Relaxed structures: C2/m As2Te3(001) on Cmc21 BaZnF4(110)

3 cells of As2Te3(001) on 2 of BaZnF4(110), with [1-30] along [1-12]; the film is strained by +1.9% and −4.4% in the plane and +2.5% along its normal. The learned potential PET-MAD placed the film on the substrate, for up to three pairs of terminations. DFT then relaxed up to 6 Å on each side of the interface, with the rest of the substrate held and the rest of the film rigid, and the same atoms of each slab alone.

The interface (36 As, 20 Ba, 80 F, 54 Te and 20 Zn atoms), relaxed in r2SCAN+rVV10:
210
Lattice="5.7647 7.4665 0 -5.7647 7.4665 0 0 0 64" pbc="T T F"
F -3.13 7.583 6.877
F 2.634 7.583 6.877
Ba 0.085 6.824 7.129
Ba 0.085 14.29 7.129
F -1.368 4.8 7.541
F -1.368 12.267 7.541
F 1.274 4.52 7.651
F 1.274 11.987 7.651
Zn -0.194 3.393 8.195
Zn -0.194 10.86 8.195
F 0.803 1.718 8.322
F 0.803 9.185 8.322
F -1.887 9.861 8.426
F 3.878 9.861 8.426
Zn -3.047 8.323 8.704
Zn 2.718 8.323 8.704
F -1.483 7.144 9.142
F 4.282 7.144 9.142
F -4.296 6.858 9.315
F 1.469 6.858 9.315
Ba -2.896 4.675 9.774
Ba 2.869 4.675 9.774
F -0.172 3.765 10.167
F -0.172 11.232 10.167
F -3.18 9.133 10.726
F 2.584 9.133 10.726
Ba -0.017 0.733 11.044
Ba -0.017 8.199 11.044
F -1.4 6.037 11.653
F 4.364 6.037 11.653
F 1.377 5.623 11.77
F 1.377 13.089 11.77
Zn -0.208 4.536 12.116
Zn -0.208 12.003 12.116
F -2.069 3.69 12.364
F -2.069 11.157 12.364
F 0.813 2.923 12.59
F 0.813 10.39 12.59
Zn -3.09 9.544 12.839
Zn 2.674 9.544 12.839
F -1.528 8.41 13.172
F 4.236 8.41 13.172
F -4.289 8.022 13.286
F 1.475 8.022 13.286
Ba -2.893 5.891 13.913
Ba 2.872 5.891 13.913
F -0.246 4.965 14.185
F -0.246 12.431 14.185
F -3.128 10.304 14.811
F 2.636 10.304 14.811
Ba -0.01 1.911 15.083
Ba -0.01 9.377 15.083
F -1.407 7.247 15.71
F 4.358 7.247 15.71
F -4.411 6.859 15.824
F 1.354 6.859 15.824
Zn -0.208 5.725 16.157
Zn -0.208 13.191 16.157
F -2.069 4.879 16.406
F 3.696 4.879 16.406
F 0.813 4.112 16.631
F 0.813 11.578 16.631
Zn -3.091 10.732 16.88
Zn 2.674 10.732 16.88
F -1.528 2.132 17.214
F -1.528 9.598 17.214
F -4.289 9.21 17.328
F 1.475 9.21 17.328
Ba -2.893 7.08 17.954
Ba 2.872 7.08 17.954
F -0.246 6.153 18.227
F -0.246 13.62 18.227
F 2.636 4.026 18.852
F 2.636 11.492 18.852
Ba -0.011 3.099 19.125
Ba -0.01 10.566 19.125
F -1.407 8.435 19.751
F 4.358 8.435 19.751
F -4.411 8.047 19.865
F 1.354 8.047 19.865
Zn -0.208 6.913 20.199
Zn -0.208 14.38 20.199
F -2.069 6.067 20.448
F 3.696 6.067 20.448
F 0.813 5.3 20.673
F 0.813 12.767 20.673
Zn -3.09 4.454 20.922
Zn 2.674 4.454 20.922
F -1.511 3.349 21.255
F -1.507 10.823 21.259
F 1.487 2.945 21.359
F 1.475 10.414 21.384
Ba -2.89 8.261 21.979
Ba 2.842 8.252 22
F 5.461 7.344 22.284
F -0.264 7.379 22.27
F -3.053 5.144 22.868
F 2.752 5.151 22.902
Ba 0.006 4.278 23.231
Ba -0.028 11.765 23.261
F -1.429 2.122 23.728
F -1.416 9.607 23.721
F 1.372 1.851 23.838
F 1.38 9.34 23.913
Zn -0.164 0.644 24.263
Zn -0.164 8.12 24.284
F -4.742 6.574 24.538
F 1 6.574 24.54
F -2.065 7.23 24.581
F 3.717 7.236 24.667
Zn -3.049 5.569 24.819
Zn 2.691 5.585 24.892
F -1.58 4.428 25.35
F 1.493 4.16 25.459
F -1.589 11.94 25.465
F 1.535 11.681 25.558
Ba -2.844 9.554 25.886
Ba 2.975 9.572 25.931
F -0.17 1.312 26.126
F -0.29 8.75 26.147
As 0.325 13.689 27.66
As -1.472 6.255 27.785
As 2.271 6.237 27.882
Te -1.503 3.876 28.831
Te 0.361 11.303 28.756
Te 2.272 3.855 28.903
Te -3.504 7.4 29.119
Te 4.256 7.391 29.222
Te 0.371 7.418 29.328
As -3.491 4.693 30.683
As -1.508 12.181 30.742
As 0.369 4.81 30.858
Te 0.378 2.311 31.912
Te -1.544 9.753 31.887
Te 2.302 9.763 31.864
Te -1.576 5.839 32.544
Te 2.322 5.844 32.547
Te 0.386 13.288 32.534
As -1.546 3.385 33.661
As 2.297 3.385 33.661
As 0.376 10.852 33.661
Te -3.467 8.075 35.129
Te 0.376 8.075 35.129
Te 4.219 8.075 35.129
Te 0.38 4.194 35.66
Te -1.542 11.66 35.66
Te 2.302 11.66 35.66
As 0.376 1.742 36.65
As -1.546 9.208 36.65
As 2.297 9.208 36.65
As -1.548 5.705 38.029
As 2.295 5.705 38.029
As 0.373 13.171 38.029
Te -1.544 3.252 39.036
Te 2.299 3.252 39.036
Te 0.377 10.719 39.036
Te -3.467 6.839 39.55
Te 0.376 6.839 39.55
Te 4.219 6.839 39.55
As 0.375 4.068 41.017
As -1.547 11.535 41.017
As 2.296 11.535 41.017
Te 0.379 1.544 42.089
Te -1.542 9.01 42.089
Te 2.301 9.01 42.089
Te -1.542 5.081 42.843
Te 2.301 5.081 42.843
Te 0.38 12.547 42.843
As -1.546 2.56 43.904
As -3.467 10.027 43.904
As 0.376 10.027 43.904
Te -3.467 7.25 45.371
Te 0.376 7.25 45.371
Te 4.219 7.25 45.371
Te 0.38 3.369 45.903
Te -1.542 10.835 45.903
Te 2.301 10.835 45.903
As 0.375 0.917 46.892
As -1.546 8.383 46.892
As 2.297 8.383 46.892
As -1.548 4.879 48.272
As 2.295 4.879 48.272
As 0.373 12.346 48.272
Te -1.544 2.427 49.278
Te -3.466 9.893 49.278
Te 0.377 9.893 49.278
Te -3.467 6.014 49.792
Te 0.376 6.014 49.792
Te 4.219 6.014 49.792
As 0.375 3.243 51.259
As -1.547 10.71 51.259
As 2.296 10.71 51.259
Te 0.38 0.766 52.358
Te -1.542 8.232 52.358
Te 2.301 8.232 52.358
Te -1.54 4.275 53.094
Te 2.303 4.275 53.094
Te 0.381 11.741 53.094
As -3.466 9.262 54.186
As 0.377 9.262 54.186
As 4.22 9.262 54.186
Te -3.467 6.505 55.593
Te 0.376 6.505 55.593
Te 4.219 6.505 55.593
Te 0.384 2.597 56.19
Te -1.538 10.063 56.19
Te 2.305 10.063 56.19
As -5.386 7.612 57.074
As -1.543 7.612 57.074
As 2.3 7.612 57.074

The strained slab of C2/m As2Te3(001) alone (36 As and 54 Te atoms), relaxed in r2SCAN+rVV10:
90
Lattice="5.7647 7.4665 0 -5.7647 7.4665 0 0 0 43.2" pbc="T T F"
As -1.538 6.373 7.057
As 2.307 6.371 7.058
As 0.382 13.838 7.058
Te -1.539 3.906 7.885
Te 2.306 3.905 7.885
Te 0.383 11.371 7.885
Te -3.46 7.437 8.566
Te 0.385 7.437 8.565
Te 4.227 7.438 8.568
As -3.46 4.693 9.887
As 0.382 4.694 9.886
As -1.539 12.161 9.889
Te 0.383 2.247 11.002
Te -1.539 9.714 11.004
Te 2.304 9.713 11.003
Te -1.538 5.746 11.696
Te 2.303 5.746 11.695
Te 0.385 13.213 11.696
As -1.542 3.288 12.8
As 2.301 3.288 12.8
As 0.38 10.754 12.8
Te -3.463 7.977 14.267
Te 0.38 7.977 14.267
Te 4.223 7.977 14.267
Te 0.384 4.096 14.799
Te -1.538 11.563 14.799
Te 2.305 11.563 14.799
As 0.38 1.644 15.788
As -1.542 9.111 15.788
As 2.301 9.111 15.788
As -1.544 5.607 17.168
As 2.299 5.607 17.168
As 0.377 13.073 17.168
Te -1.54 3.154 18.174
Te 2.303 3.154 18.174
Te 0.381 10.621 18.174
Te -3.463 6.742 18.689
Te 0.38 6.742 18.689
Te 4.223 6.742 18.689
As 0.379 3.971 20.155
As -1.543 11.437 20.155
As 2.3 11.437 20.155
Te 0.383 1.446 21.228
Te -1.538 8.912 21.228
Te 2.305 8.912 21.228
Te -1.538 4.983 21.981
Te 2.305 4.983 21.981
Te 0.384 12.45 21.981
As -1.542 2.462 23.043
As -3.463 9.929 23.043
As 0.38 9.929 23.043
Te -3.463 7.152 24.51
Te 0.38 7.152 24.51
Te 4.223 7.152 24.51
Te 0.384 3.271 25.041
Te -1.538 10.738 25.041
Te 2.306 10.738 25.041
As 0.38 0.819 26.031
As -1.542 8.286 26.031
As 2.301 8.286 26.031
As -1.544 4.782 27.411
As 2.299 4.782 27.411
As 0.377 12.248 27.411
Te -1.54 2.329 28.417
Te -3.462 9.796 28.417
Te 0.381 9.796 28.417
Te -3.463 5.917 28.931
Te 0.38 5.917 28.931
Te 4.223 5.917 28.931
As 0.379 3.146 30.398
As -1.543 10.612 30.398
As 2.3 10.612 30.398
Te 0.384 0.668 31.497
Te -1.538 8.135 31.497
Te 2.305 8.135 31.497
Te -1.536 4.177 32.232
Te 2.307 4.177 32.232
Te 0.385 11.643 32.232
As -3.462 9.165 33.325
As 0.381 9.165 33.325
As 4.224 9.165 33.325
Te -3.463 6.407 34.731
Te 0.38 6.407 34.731
Te 4.223 6.407 34.731
Te 0.387 2.499 35.328
Te -1.534 9.966 35.328
Te 2.309 9.966 35.328
As -5.382 7.514 36.212
As -1.539 7.514 36.212
As 2.304 7.514 36.212

The interface (36 As, 20 Ba, 80 F, 54 Te and 20 Zn atoms), relaxed in r2SCAN+rVV10:
210
Lattice="5.7647 7.4665 0 -5.7647 7.4665 0 0 0 64.8" pbc="T T F"
F -2.992 10.19 6.665
F 2.773 10.19 6.665
Zn -2.949 8.49 7.385
Zn 2.815 8.49 7.385
F -4.247 7.115 7.544
F 1.517 7.115 7.544
F -1.521 7.26 7.495
F 4.244 7.26 7.495
Ba -2.778 4.802 8.25
Ba 2.987 4.802 8.25
F -0.409 3.62 8.757
F -0.409 11.086 8.757
F -3.112 9.149 9.281
F 2.653 9.149 9.281
Ba -0.003 0.742 9.469
Ba -0.003 8.209 9.469
F 1.37 5.626 10.129
F -1.381 6.074 10.106
F 4.383 6.074 10.106
F 1.37 13.093 10.129
Zn -0.21 4.506 10.553
Zn -0.21 11.973 10.553
F -2.133 3.753 10.874
F -2.133 11.219 10.874
F 0.818 2.929 11.124
F 0.818 10.396 11.124
Zn -3.089 9.569 11.347
Zn 2.676 9.569 11.347
F -1.521 8.436 11.619
F 4.244 8.436 11.619
F -4.288 8.015 11.719
F 1.477 8.015 11.719
Ba -2.902 5.901 12.362
Ba 2.863 5.901 12.362
F -0.246 4.965 12.661
F -0.246 12.431 12.661
F -3.128 10.304 13.287
F 2.636 10.304 13.287
Ba -0.01 1.911 13.559
Ba -0.01 9.377 13.559
F -1.407 7.247 14.186
F 4.358 7.247 14.186
F -4.411 6.859 14.3
F 1.354 6.859 14.3
Zn -0.208 5.725 14.633
Zn -0.208 13.191 14.633
F -2.069 4.879 14.882
F 3.696 4.879 14.882
F 0.813 4.112 15.107
F 0.813 11.578 15.107
Zn -3.091 10.732 15.356
Zn 2.674 10.732 15.356
F -1.528 2.132 15.69
F -1.528 9.598 15.69
F -4.289 9.21 15.804
F 1.475 9.21 15.804
Ba -2.893 7.08 16.43
Ba 2.872 7.08 16.43
F -0.246 6.153 16.703
F -0.246 13.62 16.703
F 2.636 4.026 17.328
F 2.636 11.492 17.328
Ba -0.011 3.099 17.601
Ba -0.01 10.566 17.601
F -1.407 8.435 18.227
F 4.358 8.435 18.227
F -4.411 8.047 18.341
F 1.354 8.047 18.341
Zn -0.208 6.913 18.675
Zn -0.208 14.38 18.675
F -2.069 6.067 18.924
F 3.696 6.067 18.924
F 0.813 5.3 19.149
F 0.813 12.767 19.149
Zn -3.09 4.454 19.398
Zn 2.674 4.454 19.398
F -1.528 3.32 19.732
F -1.528 10.787 19.732
F 1.475 2.932 19.846
F 1.475 10.399 19.846
Ba -2.893 8.268 20.472
Ba 2.872 8.268 20.472
F -0.246 7.342 20.744
F 5.519 7.342 20.744
F -3.128 5.214 21.37
F 2.636 5.214 21.37
Ba -0.013 4.292 21.652
Ba -0.021 11.748 21.655
F -1.389 2.162 22.3
F -1.41 9.636 22.322
F -4.388 9.207 22.428
F 1.353 9.213 22.4
Zn -0.197 0.625 22.703
Zn -0.215 8.094 22.704
F 3.717 7.248 22.918
F -2.057 7.261 22.915
F 0.76 6.45 23.159
F 0.747 13.901 23.151
Zn -3.09 5.672 23.444
Zn 2.674 5.666 23.456
F -1.515 4.547 23.833
F 1.502 4.103 23.91
F 1.508 11.574 23.884
F -1.534 11.983 23.863
Ba 2.882 9.422 24.527
Ba -2.893 9.432 24.59
F -0.2 1.032 24.797
F -0.231 8.513 24.794
F -3.25 6.54 25.257
F 2.518 6.534 25.274
Ba 0.057 5.463 25.675
Ba 0.068 12.935 25.664
F -1.366 3.117 26.348
F 1.383 10.406 26.433
F -1.355 10.591 26.519
F 1.357 2.981 26.568
Zn -0.054 9.208 26.748
Zn -0.091 1.754 26.761
F -0.232 7.459 27.349
F 5.724 7.452 27.343
As 2.87 4.665 28.853
As -0.998 4.756 28.982
As 0.982 12.199 28.987
Te -0.975 2.26 29.665
Te -2.889 9.648 29.7
Te 0.952 9.705 29.698
Te 1.001 5.745 30.441
Te -1.015 13.199 30.433
Te -2.896 5.814 30.528
As -0.997 10.441 31.648
As 0.982 2.991 31.659
As 2.869 10.546 31.799
Te -4.814 8.029 32.847
Te -0.963 8.02 32.848
Te 2.879 8.066 32.864
Te -0.95 4.093 33.499
Te 2.871 4.08 33.481
Te 0.932 11.559 33.498
As -0.968 1.637 34.632
As -2.89 9.103 34.632
As 0.953 9.103 34.632
Te -2.889 6.326 36.099
Te 0.954 6.326 36.099
Te 4.797 6.326 36.099
Te 0.958 2.445 36.63
Te -0.964 9.912 36.63
Te 2.879 9.912 36.63
As -4.812 7.46 37.62
As -0.968 7.46 37.62
As 2.875 7.46 37.62
As -0.971 3.956 39
As 2.873 3.956 39
As 0.951 11.422 39
Te -0.967 1.503 40.006
Te -2.888 8.97 40.006
Te 0.955 8.97 40.006
Te -2.889 5.091 40.52
Te 0.954 5.091 40.52
Te -0.968 12.557 40.52
As 0.952 2.32 41.987
As -0.969 9.786 41.987
As 2.874 9.786 41.987
Te -4.808 7.261 43.059
Te -0.965 7.261 43.059
Te 2.878 7.261 43.059
Te -0.964 3.332 43.813
Te -2.886 10.799 43.813
Te 0.957 10.799 43.813
As -2.89 8.278 44.874
As 0.953 8.278 44.874
As 4.797 8.278 44.874
Te -2.889 5.501 46.341
Te 0.954 5.501 46.341
Te -0.968 12.968 46.341
Te 0.958 1.62 46.873
Te -0.964 9.086 46.873
Te 2.879 9.086 46.873
As -4.812 6.635 47.862
As -0.969 6.635 47.862
As 2.875 6.635 47.862
As -0.971 3.131 49.242
As -2.892 10.597 49.242
As 0.951 10.597 49.242
Te -2.888 8.145 50.248
Te 0.955 8.145 50.248
Te 4.798 8.145 50.248
Te -2.889 4.265 50.763
Te 0.954 4.265 50.763
Te -0.968 11.732 50.763
As 0.952 1.495 52.23
As -0.969 8.961 52.23
As 2.874 8.961 52.23
Te -4.807 6.484 53.328
Te -0.964 6.484 53.328
Te 2.879 6.484 53.328
Te -0.963 2.526 54.064
Te -2.884 9.992 54.064
Te 0.959 9.992 54.064
As -2.889 7.514 55.156
As 0.954 7.514 55.156
As 4.798 7.514 55.156
Te -2.89 4.756 56.563
Te 0.953 4.756 56.563
Te -0.968 12.223 56.563
Te -4.804 8.315 57.16
Te -0.96 8.315 57.16
Te 2.883 8.315 57.16
As -0.966 5.863 58.044
As 2.877 5.863 58.044
As 0.956 13.33 58.044
